Relaxed structures from a DFT study of an N vacancy near the interface of SiO2 on the polar faces of GaN

They can include metastable forms and reference structures, such as a clean host or a free molecule. Learned potentials proposed many of the starting structures, and made any amorphous part.

A periodic cell (Ga79H6N74O73Si33, charge -4, net moment 1 μB), relaxed in r2SCAN:
265
Lattice="11.4786 0 0 -0.4415 11.4701 0 0.483 -0.349 25.1699" pbc="T T T"
N 2.308 8.909 0.386
N 8.475 7.278 0.476
N 5.421 8.08 0.644
N 4.612 11.182 0.565
N 9.397 4.249 0.652
N 6.268 4.944 0.698
N 3.242 5.79 0.684
N 0.136 6.535 0.682
N 1.908 0.536 0.814
N 1.029 3.538 0.826
N 10.733 9.648 0.775
N 7.74 10.436 0.786
N 10.332 1.261 0.873
N 7.216 1.998 0.858
N 4.135 2.791 0.941
Ga 10.288 7.815 1.221
Ga 4.082 9.415 1.205
Ga 8.033 5.501 1.252
Ga 1.9 7.121 1.257
Ga 7.206 8.631 1.296
Ga 1.052 10.159 1.312
Ga 6.775 0.189 1.373
Ga 3.742 0.951 1.351
Ga 8.993 2.507 1.429
Ga 2.783 4.061 1.441
Ga 11.134 4.803 1.361
Ga 5.02 6.265 1.359
Ga 0.582 1.776 1.494
Ga 5.904 3.26 1.521
Ga 9.471 10.959 1.475
N 8.09 5.577 3.214
N 1.929 7.105 3.221
N 10.305 7.859 3.179
N 7.198 8.629 3.218
N 4.112 9.384 3.186
N 6.773 0.203 3.313
N 3.707 0.965 3.307
N 11.162 4.792 3.3
N 5.023 6.315 3.287
N 1.052 10.146 3.253
N 0.605 1.755 3.398
N 8.973 2.521 3.363
N 5.902 3.274 3.422
N 2.789 4.047 3.36
N 9.439 10.924 3.381
Ga 0.148 6.591 3.901
Ga 8.546 7.367 3.858
Ga 5.438 8.112 3.912
Ga 2.373 8.875 3.923
Ga 10.768 9.619 3.936
Ga 1.94 0.454 3.963
Ga 10.306 1.251 4.023
Ga 7.218 1.977 4.02
Ga 4.12 2.753 4.01
Ga 1.017 3.552 4.015
Ga 9.388 4.325 3.986
Ga 6.369 5.078 4.012
Ga 3.256 5.84 3.963
Ga 7.655 10.394 3.96
Ga 4.569 11.144 3.955
N 8.58 7.462 5.749
N 1.931 0.459 5.893
N 10.308 1.251 5.946
N 7.21 1.981 5.939
N 4.127 2.759 5.938
N 1.015 3.539 5.936
N 9.375 4.332 5.918
N 6.405 5.08 5.948
N 3.289 5.825 5.896
N 0.166 6.578 5.855
N 5.462 8.094 5.862
N 2.382 8.872 5.866
N 10.791 9.655 5.872
N 7.661 10.416 5.893
N 4.574 11.141 5.898
Ga 1.941 7.082 6.527
Ga 10.325 7.876 6.506
Ga 7.221 8.627 6.527
Ga 9.439 10.91 6.543
Ga 6.777 0.196 6.579
Ga 3.691 0.953 6.564
Ga 0.615 1.734 6.579
Ga 8.966 2.535 6.582
Ga 5.915 3.295 6.59
Ga 2.791 4.053 6.559
Ga 11.137 4.802 6.575
Ga 5.066 6.311 6.62
Ga 4.15 9.349 6.566
Ga 1.069 10.149 6.558
Ga 8.165 5.75 6.682
N 6.782 0.141 8.512
N 3.67 0.915 8.491
N 0.625 1.709 8.509
N 8.942 2.451 8.5
N 5.861 3.206 8.513
N 2.748 4.041 8.473
N 11.037 4.76 8.506
N 1.962 7.041 8.45
N 10.336 7.855 8.457
N 7.214 8.592 8.475
N 4.16 9.303 8.503
N 1.074 10.133 8.499
N 9.454 10.884 8.474
N 5.131 6.231 8.572
Ga 8.501 7.154 8.877
Ga 0.175 6.526 9.047
Ga 10.319 1.222 9.122
Ga 4.069 2.741 9.069
Ga 10.791 9.627 9.121
Ga 4.559 11.105 9.145
Ga 1.929 0.432 9.236
Ga 7.182 1.934 9.171
Ga 0.969 3.523 9.156
Ga 3.306 5.781 9.185
Ga 5.492 8.033 9.244
Ga 2.383 8.818 9.159
Ga 7.703 10.346 9.152
Ga 9.157 4.244 9.274
Ga 6.484 4.888 9.38
N 10.342 1.193 11.013
N 4.035 2.759 10.95
N 0.168 6.54 10.959
N 8.492 7.228 11.033
N 7.175 1.938 11.125
N 1.008 3.521 11.073
N 3.256 5.801 11.094
N 2.383 8.804 11.06
N 10.812 9.57 11.101
N 7.747 10.352 11.083
N 4.561 11.136 11.07
N 1.958 0.406 11.245
N 9.422 4.152 11.199
N 5.494 8.036 11.209
Ga 10.282 7.763 11.337
N 6.226 4.932 11.443
Ga 6.791 0.122 11.684
Ga 3.767 1.012 11.682
Ga 11.181 4.787 11.686
Ga 9.529 10.898 11.696
Ga 8.984 2.356 11.783
Ga 5.75 3.091 11.774
Ga 2.761 4.028 11.753
Ga 8.076 5.432 11.795
Ga 1.906 7.043 11.783
Ga 7.259 8.592 11.814
Ga 1.117 10.04 11.848
Ga 0.578 1.738 11.887
Ga 4.125 9.343 11.867
Ga 4.925 6.295 11.987
O 4.871 1.988 13.217
H 2.783 3.985 13.282
H 1.784 6.91 13.295
O 11.116 5.372 13.419
O 10.116 11.203 13.41
O 6.17 11.278 13.439
O 8.887 1.814 13.528
O 8.413 5.403 13.57
O 7.391 8.914 13.639
O 1.327 9.626 13.621
O 4.712 6.365 13.843
Si 9.817 5.342 14.336
Si 9.659 0.672 14.373
Si 6.935 10.265 14.414
Si 4.917 2.338 14.804
O 6.058 3.517 14.922
Si 2.24 9.421 14.906
O 3.324 10.64 14.988
O 3.049 8.027 15.096
O 8.189 11.085 15.095
Si 3.838 6.617 15.161
O 3.463 2.847 15.318
O 9.875 4.018 15.271
O 2.728 5.415 15.384
O 9.796 6.629 15.375
O 10.549 1.439 15.526
O 5.853 10.032 15.635
O 5.345 1.096 15.751
O 0.884 3.38 15.763
Si 2.409 3.92 15.914
Si 4.582 10.982 15.939
Si 10.812 2.958 16.022
O 7.421 5.667 16.07
Si 6.783 4.162 16.214
O 1.341 9.535 16.251
Si 8.594 6.767 16.427
O 4.737 6.669 16.581
O 8.169 8.339 16.617
O 7.82 3.089 16.831
O 10.344 9.887 16.907
O 5.608 4.325 17.333
O 2.618 3.962 17.509
Si 8.861 9.542 17.466
Si 0.36 9.588 17.483
O 4.127 10.731 17.483
O 10.317 3.036 17.607
O 7.857 10.789 17.749
Si 5.236 5.81 17.871
O 9.112 6.344 17.912
Si 8.773 3.011 18.14
O 0.416 8.18 18.322
O 0.831 10.795 18.49
O 6.572 6.293 18.724
Si 2.674 4.772 18.877
O 4.029 5.668 18.947
Si 4.721 -0.205 18.99
O 8.472 1.651 18.955
O 1.398 5.759 19.047
O 9.221 9.065 18.991
Si 7.843 0.17 19.06
O 8.348 4.23 19.149
Si 8.114 5.841 19.081
O 6.255 0.227 19.223
O 3.84 1.148 19.197
Si 0.934 7.232 19.528
Si 1.061 -0.224 20.037
O 2.688 3.594 19.975
O 3.833 10.056 19.995
O 2.241 7.918 20.194
Si 3.021 2.048 20.277
Si 9.321 9.997 20.317
O 1.58 1.273 20.378
O 7.979 10.889 20.389
O 10.525 11.079 20.355
O 8.574 6.516 20.477
O 11.212 7.003 20.616
Si 2.732 9.288 20.906
O 1.43 10.247 21.01
Si 9.763 7.275 21.276
O 9.521 8.87 21.435
O 3.965 2.18 21.58
O 5.318 0.046 22.319
O 3.194 8.896 22.411
Si 4.838 1.508 22.754
O 9.668 6.747 22.822
O 5.733 9.001 23.35
O 6.076 2.277 23.467
O 4.92 4.489 23.474
O 11.084 4.629 23.484
O 2.344 5.118 23.511
O 1.078 7.718 23.495
O 9.813 2.278 23.557
O 8.371 4.424 23.569
O 6.997 6.621 23.619
O 7.799 -0.204 23.723
O 1.138 1.241 23.684
O 4.309 6.938 23.753
Si 2.274 8.748 23.765
O 8.353 8.699 23.768
O 1.703 10.28 23.81
Ga 5.611 10.738 23.768
O 9.926 10.721 23.751
O 3.7 1.143 23.91
Ga 6.615 4.035 23.942
Ga 0.768 5.948 23.913
Si 8.545 7.115 23.928
Si 9.808 3.814 24.007
Ga 10.878 0.952 24.09
Si 3.794 5.424 24.068
Si 5.751 7.61 24.056
Si 2.335 0.352 24.237
Si 8.465 10.235 24.195
H 11.163 9.423 24.93
H 7.674 1.619 25.003
H 1.525 3.14 24.973
H 4.676 2.467 25.097

A periodic cell (Ga79H6N74O73Si33, charge -4, net moment 1 μB), relaxed in r2SCAN:
265
Lattice="11.4786 0 0 -0.4415 11.4701 0 0.483 -0.349 25.1699" pbc="T T T"
N 2.325 8.872 0.392
N 8.491 7.229 0.477
N 9.418 4.202 0.646
N 4.629 11.14 0.569
N 6.286 4.904 0.702
N 3.262 5.755 0.684
N 0.149 6.505 0.68
N 5.444 8.041 0.657
N 1.925 0.486 0.819
N 7.225 1.947 0.847
N 1.058 3.489 0.804
N 10.745 9.588 0.795
N 7.756 10.382 0.801
N 10.354 1.203 0.861
N 4.157 2.746 0.937
Ga 4.099 9.376 1.213
Ga 11.167 4.759 1.33
Ga 8.053 5.456 1.255
Ga 1.914 7.085 1.257
Ga 10.288 7.76 1.254
Ga 7.234 8.573 1.329
Ga 1.062 10.112 1.324
Ga 6.792 0.14 1.381
Ga 3.759 0.91 1.353
Ga 9.008 2.445 1.397
Ga 2.808 4.019 1.428
Ga 5.04 6.227 1.367
Ga 0.599 1.731 1.484
Ga 5.925 3.217 1.518
Ga 9.489 10.906 1.484
N 8.114 5.513 3.217
N 1.941 7.074 3.217
N 10.284 7.797 3.222
N 4.128 9.348 3.192
N 6.793 0.149 3.321
N 3.725 0.927 3.31
N 8.99 2.44 3.322
N 2.824 4.008 3.345
N 11.213 4.751 3.26
N 5.043 6.279 3.294
N 7.234 8.557 3.263
N 1.053 10.098 3.267
N 0.625 1.707 3.385
N 5.926 3.232 3.417
N 9.455 10.863 3.389
Ga 9.442 4.241 3.903
Ga 0.16 6.552 3.9
Ga 5.454 8.079 3.928
Ga 2.387 8.841 3.928
Ga 1.957 0.409 3.963
Ga 10.33 1.19 4.007
Ga 7.238 1.932 4.012
Ga 4.148 2.717 4.012
Ga 1.054 3.503 3.984
Ga 6.389 5.034 4.016
Ga 3.266 5.807 3.95
Ga 8.547 7.267 3.962
Ga 10.772 9.555 3.966
Ga 7.673 10.338 3.982
Ga 4.585 11.108 3.962
N 9.508 4.184 5.788
N 1.952 0.414 5.893
N 10.347 1.166 5.927
N 7.229 1.953 5.933
N 4.168 2.739 5.943
N 1.082 3.484 5.897
N 3.284 5.812 5.878
N 0.166 6.56 5.85
N 8.539 7.261 5.908
N 5.466 8.088 5.875
N 2.39 8.854 5.868
N 10.774 9.566 5.908
N 7.672 10.347 5.917
N 4.59 11.127 5.902
N 6.414 5.056 5.951
Ga 9.014 2.453 6.53
Ga 2.829 4.036 6.543
Ga 11.221 4.758 6.498
Ga 1.937 7.072 6.524
Ga 6.796 0.168 6.585
Ga 3.708 0.941 6.565
Ga 0.642 1.697 6.558
Ga 5.949 3.291 6.61
Ga 5.053 6.311 6.596
Ga 10.276 7.791 6.589
Ga 7.229 8.556 6.591
Ga 4.15 9.346 6.575
Ga 1.058 10.11 6.567
Ga 9.448 10.852 6.56
Ga 8.255 5.416 6.721
N 8.987 2.458 8.448
N 11.213 4.77 8.421
N 1.902 7.099 8.445
N 6.784 0.217 8.519
N 3.693 0.987 8.491
N 0.646 1.712 8.485
N 2.795 4.07 8.455
N 4.968 6.37 8.53
N 10.169 7.789 8.541
N 7.171 8.634 8.531
N 4.123 9.385 8.511
N 1.033 10.14 8.508
N 9.446 10.886 8.492
N 5.96 3.399 8.552
Ga 9.342 4.338 8.912
Ga 0.132 6.567 9.048
Ga 10.34 1.232 9.102
Ga 4.142 2.822 9.066
Ga 1.042 3.514 9.122
Ga 10.743 9.595 9.143
Ga 1.942 0.451 9.226
Ga 7.217 2.031 9.156
Ga 3.223 5.838 9.175
Ga 2.358 8.859 9.168
Ga 7.683 10.398 9.173
Ga 4.563 11.173 9.152
Ga 8.255 7.173 9.307
Ga 5.425 8.124 9.264
Ga 6.371 5.263 9.387
N 4.025 2.827 10.941
N 9.338 4.285 10.918
N 10.338 1.263 10.989
N 0.987 3.566 11.035
N 0.149 6.602 10.959
N 7.167 2.019 11.107
N 3.229 5.857 11.093
N 2.372 8.851 11.072
N 10.811 9.636 11.12
N 7.727 10.425 11.109
N 4.558 11.203 11.074
N 1.963 0.461 11.235
N 5.479 8.11 11.241
N 8.515 7.359 11.336
N 6.198 5.016 11.419
Ga 10.316 7.842 11.473
Ga 11.116 4.829 11.56
Ga 6.782 0.211 11.687
Ga 3.765 1.082 11.683
Ga 8.98 2.478 11.681
Ga 5.74 3.174 11.745
Ga 2.732 4.083 11.745
Ga 9.517 10.973 11.693
Ga 8.049 5.49 11.783
Ga 1.884 7.088 11.792
Ga 1.115 10.105 11.849
Ga 0.575 1.79 11.866
Ga 7.222 8.704 11.927
Ga 4.105 9.418 11.882
Ga 4.894 6.365 11.997
O 4.843 2.047 13.203
H 2.738 4.035 13.274
O 11.027 5.287 13.329
H 1.73 6.954 13.304
O 6.585 -0.064 13.449
O 10.091 11.28 13.406
O 8.969 1.983 13.459
O 8.362 5.122 13.528
O 1.311 9.68 13.627
O 7.356 9.05 13.729
O 4.7 6.399 13.852
Si 9.665 0.81 14.334
Si 9.759 5.289 14.289
Si 6.914 10.427 14.453
Si 4.891 2.398 14.788
O 6.044 3.559 14.906
Si 2.237 9.475 14.902
O 3.31 10.702 14.984
O 8.599 -0.185 15.09
O 3.061 8.087 15.078
Si 3.833 6.671 15.171
O 9.684 6.677 15.199
O 3.443 2.922 15.291
O 9.904 4.117 15.388
O 2.711 5.486 15.41
O 10.579 1.526 15.496
O 5.85 10.165 15.678
O 5.292 1.177 15.771
O 0.896 3.446 15.823
Si 2.418 3.985 15.939
O 7.386 5.714 16.021
Si 4.542 11.064 15.96
Si 10.833 3.013 16.069
Si 6.776 4.2 16.192
O 1.354 9.565 16.259
Si 8.574 6.802 16.353
O 4.73 6.723 16.59
O 8.182 8.374 16.605
O 7.824 3.136 16.813
O 10.363 9.901 16.915
O 5.613 4.369 17.323
O 2.677 3.999 17.528
Si 0.379 9.606 17.494
Si 8.883 9.553 17.476
O 4.071 10.78 17.491
O 10.319 3.024 17.646
O 7.892 10.808 17.749
O 9.128 6.345 17.823
Si 5.252 5.855 17.866
Si 8.761 3.034 18.133
O 0.438 8.19 18.32
O 0.845 10.806 18.511
O 6.602 6.346 18.687
O 8.434 1.68 18.95
Si 2.716 4.801 18.901
Si 4.719 -0.188 19.001
O 4.066 5.707 18.968
Si 8.143 5.878 19.025
O 9.24 9.075 19
Si 7.851 0.183 19.054
O 8.352 4.266 19.128
O 1.43 5.778 19.062
O 6.263 0.209 19.205
O 3.861 1.174 19.23
Si 0.955 7.25 19.534
O 2.727 3.621 19.999
O 3.847 10.068 20.004
Si 1.077 -0.204 20.055
O 2.253 7.944 20.203
Si 3.033 2.069 20.304
Si 9.333 10.01 20.327
O 1.586 1.301 20.382
O 8.609 6.55 20.419
O 7.996 10.91 20.384
O 10.543 11.087 20.376
O 11.233 7.024 20.619
Si 2.749 9.307 20.923
O 1.459 10.281 21.033
Si 9.776 7.286 21.265
O 9.526 8.878 21.444
O 3.962 2.172 21.619
O 5.353 0.026 22.313
O 3.217 8.899 22.422
Si 4.853 1.476 22.766
O 9.665 6.719 22.797
O 5.752 8.967 23.358
O 6.083 2.248 23.488
O 4.943 4.471 23.468
O 11.095 4.604 23.481
O 2.362 5.082 23.515
O 1.109 7.677 23.48
O 9.844 2.239 23.55
O 8.389 4.385 23.566
O 7.008 6.58 23.625
O 7.818 -0.246 23.739
O 1.16 1.198 23.681
O 4.321 6.915 23.761
Si 2.293 8.713 23.772
O 8.363 8.655 23.777
O 1.689 10.231 23.826
Ga 5.626 10.705 23.769
O 9.939 10.67 23.757
O 3.724 1.074 23.918
Ga 6.631 4.009 23.946
Ga 0.786 5.916 23.911
Si 8.558 7.072 23.927
Si 9.828 3.776 24.002
Ga 10.899 0.901 24.08
Si 3.812 5.395 24.069
Si 5.769 7.577 24.067
Si 2.349 0.301 24.243
Si 8.48 10.187 24.209
H 11.176 9.351 24.948
H 7.664 1.561 24.993
H 1.561 3.081 24.952
H 4.71 2.418 25.093

A periodic cell (Ga79H6N74O73Si33, charge -3), relaxed in r2SCAN:
265
Lattice="11.4786 0 0 -0.4415 11.4701 0 0.483 -0.349 25.1699" pbc="T T T"
N 2.318 8.916 0.404
N 8.481 7.285 0.486
N 4.617 11.19 0.578
N 9.405 4.257 0.662
N 6.274 4.954 0.705
N 3.247 5.801 0.696
N 0.142 6.543 0.69
N 5.427 8.085 0.658
N 1.917 0.542 0.821
N 1.037 3.546 0.829
N 10.739 9.654 0.78
N 7.745 10.444 0.797
N 10.339 1.268 0.875
N 7.222 2.006 0.864
N 4.143 2.801 0.946
Ga 10.294 7.821 1.222
Ga 4.093 9.422 1.21
Ga 8.04 5.507 1.253
Ga 1.904 7.128 1.26
Ga 7.213 8.639 1.299
Ga 1.057 10.168 1.311
Ga 6.782 0.198 1.376
Ga 3.748 0.963 1.351
Ga 9.001 2.512 1.429
Ga 2.789 4.068 1.442
Ga 11.142 4.809 1.362
Ga 5.027 6.271 1.364
Ga 0.588 1.783 1.491
Ga 5.913 3.27 1.522
Ga 9.478 10.968 1.475
N 8.099 5.587 3.216
N 1.939 7.116 3.224
N 10.314 7.867 3.18
N 7.206 8.637 3.222
N 4.121 9.393 3.191
N 6.781 0.21 3.317
N 3.717 0.972 3.308
N 11.171 4.8 3.302
N 5.032 6.324 3.292
N 1.062 10.153 3.253
N 0.614 1.763 3.396
N 8.983 2.528 3.363
N 5.913 3.284 3.422
N 2.798 4.056 3.361
N 9.45 10.933 3.382
Ga 0.156 6.598 3.899
Ga 8.556 7.375 3.86
Ga 5.448 8.121 3.914
Ga 2.381 8.886 3.926
Ga 10.776 9.628 3.936
Ga 1.947 0.464 3.961
Ga 10.317 1.26 4.024
Ga 7.229 1.986 4.02
Ga 4.13 2.762 4.006
Ga 1.024 3.558 4.015
Ga 9.396 4.332 3.987
Ga 6.38 5.086 4.013
Ga 3.264 5.848 3.961
Ga 7.667 10.403 3.96
Ga 4.578 11.154 3.958
N 8.589 7.473 5.75
N 0.175 6.589 5.849
N 1.939 0.47 5.888
N 10.32 1.261 5.943
N 7.223 1.992 5.937
N 4.14 2.771 5.93
N 1.024 3.549 5.931
N 9.382 4.342 5.917
N 6.417 5.091 5.947
N 3.298 5.838 5.891
N 5.47 8.108 5.865
N 2.393 8.884 5.868
N 10.801 9.665 5.867
N 7.671 10.428 5.89
N 4.583 11.151 5.901
Ga 1.948 7.09 6.522
Ga 10.336 7.885 6.506
Ga 7.235 8.641 6.524
Ga 9.451 10.923 6.546
Ga 6.792 0.209 6.576
Ga 3.695 0.969 6.557
Ga 0.625 1.746 6.587
Ga 8.981 2.542 6.588
Ga 5.928 3.303 6.589
Ga 2.8 4.062 6.554
Ga 11.146 4.809 6.575
Ga 5.076 6.319 6.612
Ga 4.159 9.362 6.569
Ga 1.074 10.163 6.557
Ga 8.179 5.76 6.684
N 1.968 7.052 8.445
N 6.798 0.157 8.509
N 3.676 0.936 8.479
N 0.642 1.72 8.508
N 8.961 2.454 8.501
N 5.88 3.215 8.509
N 2.767 4.056 8.46
N 11.046 4.766 8.5
N 10.346 7.861 8.452
N 7.229 8.607 8.473
N 4.169 9.32 8.523
N 1.08 10.144 8.495
N 9.465 10.893 8.471
N 5.144 6.241 8.564
Ga 8.514 7.163 8.875
Ga 0.181 6.525 9.047
Ga 4.083 2.76 9.064
Ga 2.364 8.826 9.133
Ga 10.795 9.636 9.12
Ga 4.573 11.158 9.11
Ga 10.346 1.231 9.157
Ga 7.204 1.948 9.18
Ga 0.988 3.53 9.178
Ga 3.316 5.788 9.178
Ga 5.524 8.027 9.207
Ga 7.719 10.363 9.162
Ga 1.935 0.45 9.264
Ga 9.192 4.234 9.284
Ga 6.508 4.893 9.379
N 4.053 2.769 10.94
N 10.361 1.2 11.03
N 0.182 6.56 10.953
N 8.5 7.234 11.02
N 7.18 1.944 11.13
N 1.039 3.567 11.067
N 3.277 5.828 11.078
N 2.402 8.812 11.071
N 10.827 9.573 11.093
N 7.755 10.354 11.09
N 4.577 11.168 11.06
N 1.986 0.397 11.236
N 9.435 4.158 11.207
N 5.503 8.053 11.222
Ga 10.294 7.77 11.336
N 6.235 4.945 11.439
Ga 4.161 9.368 11.45
Ga 6.827 0.139 11.718
Ga 3.743 1.047 11.708
Ga 2.772 4.041 11.745
Ga 11.205 4.789 11.699
Ga 9.552 10.921 11.695
Ga 9.019 2.348 11.792
Ga 5.757 3.097 11.772
Ga 8.09 5.434 11.796
Ga 1.911 7.025 11.787
Ga 7.297 8.601 11.829
Ga 1.109 10.08 11.854
Ga 4.923 6.276 12.004
Ga 0.614 1.796 12.171
O 4.876 1.956 13.203
H 2.925 4.056 13.267
H 1.812 6.907 13.297
O 11.091 5.457 13.4
O 6.044 11.086 13.403
O 10.048 11.104 13.443
O 8.798 1.719 13.5
O 8.396 5.429 13.571
O 1.355 9.58 13.594
O 7.392 8.839 13.66
O 4.7 6.415 13.842
Si 9.804 5.353 14.332
Si 9.609 0.621 14.371
Si 6.896 10.183 14.428
Si 4.899 2.31 14.796
O 6.029 3.501 14.912
Si 2.215 9.401 14.918
O 3.339 10.586 14.935
O 3.008 7.999 15.111
O 8.105 11.063 15.091
O 9.87 3.983 15.197
Si 3.817 6.598 15.171
O 3.443 2.806 15.31
O 2.728 5.376 15.361
O 9.785 6.604 15.406
O 10.486 1.408 15.518
O 5.342 1.055 15.719
O 5.821 9.963 15.656
O 0.864 3.35 15.756
Si 2.389 3.885 15.905
Si 4.565 10.946 15.929
Si 10.787 2.93 15.987
O 7.399 5.649 16.069
Si 6.756 4.146 16.208
O 1.32 9.568 16.25
Si 8.57 6.746 16.44
O 4.713 6.648 16.586
O 8.146 8.318 16.622
O 7.798 3.072 16.812
O 10.321 9.869 16.901
O 5.583 4.304 17.327
O 2.599 3.947 17.5
Si 8.842 9.52 17.469
Si 0.336 9.586 17.485
O 4.076 10.726 17.466
O 10.29 3.037 17.571
O 7.835 10.763 17.743
Si 5.213 5.785 17.878
O 9.085 6.329 17.927
Si 8.753 2.994 18.119
O 0.413 8.169 18.307
O 0.796 10.785 18.505
O 6.547 6.264 18.734
O 8.457 1.63 18.931
Si 2.646 4.753 18.871
O 4.004 5.644 18.95
Si 4.691 -0.215 18.975
Si 7.819 0.155 19.045
O 1.373 5.745 19.043
O 9.215 9.054 18.994
O 8.325 4.203 19.141
Si 8.089 5.813 19.09
O 6.229 0.21 19.196
O 3.817 1.139 19.196
Si 0.917 7.221 19.52
O 2.652 3.576 19.971
O 3.808 10.05 19.987
Si 1.036 -0.241 20.055
O 2.225 7.9 20.195
Si 3 2.036 20.28
Si 9.293 9.988 20.32
O 1.567 1.25 20.404
O 7.95 10.88 20.38
O 10.502 11.065 20.383
O 8.556 6.482 20.491
O 11.192 7.01 20.61
Si 2.714 9.273 20.901
O 1.407 10.222 21.021
Si 9.741 7.266 21.271
O 9.472 8.855 21.44
O 3.955 2.179 21.578
O 5.319 0.054 22.326
O 3.192 8.888 22.407
Si 4.837 1.519 22.75
O 9.666 6.749 22.828
O 5.726 9.014 23.375
O 6.076 2.288 23.468
O 4.924 4.5 23.489
O 11.09 4.633 23.497
O 2.346 5.123 23.528
O 1.083 7.726 23.519
O 9.812 2.282 23.573
O 8.376 4.435 23.586
O 6.996 6.626 23.632
O 7.802 -0.193 23.743
O 1.143 1.243 23.696
O 4.308 6.951 23.77
O 8.346 8.703 23.788
Si 2.286 8.75 23.767
O 1.723 10.284 23.824
O 9.93 10.721 23.763
Ga 5.614 10.755 23.771
O 3.709 1.154 23.92
Ga 6.619 4.043 23.94
Ga 0.771 5.955 23.915
Si 8.546 7.119 23.932
Si 9.813 3.82 24.015
Ga 10.882 0.954 24.086
Si 3.796 5.434 24.078
Si 5.753 7.617 24.067
Si 2.346 0.359 24.241
Si 8.468 10.24 24.203
H 11.169 9.428 24.935
H 7.681 1.625 25.008
H 1.532 3.15 24.976
H 4.686 2.475 25.1
